Relaxed surfaces of CsAg (Fm-3m)

Miller indices refer to the conventional cell with roughly a = 7.5 Å. A slab's termination, or an adsorbate's site, needn't be the most stable one. Unless it was free, the lattice is the bulk crystal's, which may come from another functional.

A (100) slab (4 Ag and 4 Cs atoms), relaxed in r2SCAN+rVV10:
8
Lattice="5.2675 0 0 0 5.2675 0 0 0 27.554" pbc="T T F"
Cs 0 0 8.146
Ag 2.634 2.634 8.246
Ag 0 0 11.881
Cs 2.634 2.634 11.938
Cs 0 0 15.616
Ag 2.634 2.634 15.673
Ag 0 0 19.308
Cs 2.634 2.634 19.408

A (110) slab (12 Ag and 12 Cs atoms), relaxed in r2SCAN+rVV10:
24
Lattice="7.4494 0 0 0 10.535 0 0 0 32.1825" pbc="T T F"
Cs 0 0 8.211
Ag 3.725 0 8.222
Cs 3.725 2.567 10.824
Cs 3.725 7.968 10.824
Ag 0 2.542 10.861
Ag 0 7.993 10.861
Cs 0 5.267 13.358
Ag 3.725 5.267 13.384
Cs 0 0 13.545
Ag 3.725 0 13.523
Ag 0 2.739 16.091
Cs 3.725 2.694 16.091
Ag 0 7.796 16.091
Cs 3.725 7.841 16.091
Cs 0 0 18.638
Ag 3.725 0 18.659
Cs 0 5.267 18.824
Ag 3.725 5.267 18.798
Ag 0 2.542 21.322
Ag 0 7.993 21.322
Cs 3.725 2.567 21.358
Cs 3.725 7.968 21.358
Cs 0 0 23.971
Ag 3.725 0 23.961

A (210) slab (9 Ag and 9 Cs atoms), relaxed in r2SCAN+rVV10:
18
Lattice="7.4494 0 0 -3.7247 8.3286 0 0 0 29.7058" pbc="T T F"
Ag 3.725 0.029 8.206
Cs 0 0.104 8.181
Ag 0 3.311 9.916
Cs 3.725 3.305 9.852
Cs 0 6.66 11.475
Ag 3.725 6.673 11.469
Cs 0 1.657 13.208
Ag 3.725 1.668 13.174
Ag 0 4.997 14.853
Cs 3.725 4.997 14.853
Cs 3.725 0.009 16.498
Ag 3.725 8.327 16.532
Cs 0 3.334 18.23
Ag 3.725 3.322 18.236
Ag 0 6.684 19.79
Cs 3.725 6.689 19.854
Ag 0 1.637 21.499
Cs 3.725 1.562 21.525

A (311) slab (14 Ag and 14 Cs atoms), relaxed in r2SCAN+rVV10:
28
Lattice="9.1236 0 0 3.0412 10.0865 0 0 0 32.1025" pbc="T T F"
Ag 9.356 5.771 8.355
Cs 1.57 2.568 9.315
Cs 3.393 7.108 9.267
Ag 5.889 9.419 10.525
Ag 4.67 3.992 10.617
Cs 6.065 0.795 11.538
Cs 7.592 6.09 11.47
Ag 9.025 2.775 12.626
Ag 10.749 7.757 12.592
Cs 3 4.554 13.828
Cs 4.515 9.68 13.892
Ag 6.096 6.416 14.848
Ag 4.593 1.363 14.892
Cs 7.603 3.209 16.051
Cs 9.124 8.253 16.051
Ag 10.613 5.056 17.211
Ag 9.11 0.003 17.255
Cs 4.609 6.825 18.21
Cs 3.083 1.865 18.274
Ag 6.181 3.644 19.477
Ag 7.498 8.748 19.511
Cs 7.613 0.328 20.633
Cs 9.14 5.624 20.564
Ag 1.412 2.427 21.486
Ag 3.235 7.086 21.578
Cs 4.512 3.851 22.788
Cs 5.731 9.397 22.835
Ag 5.85 0.648 23.747
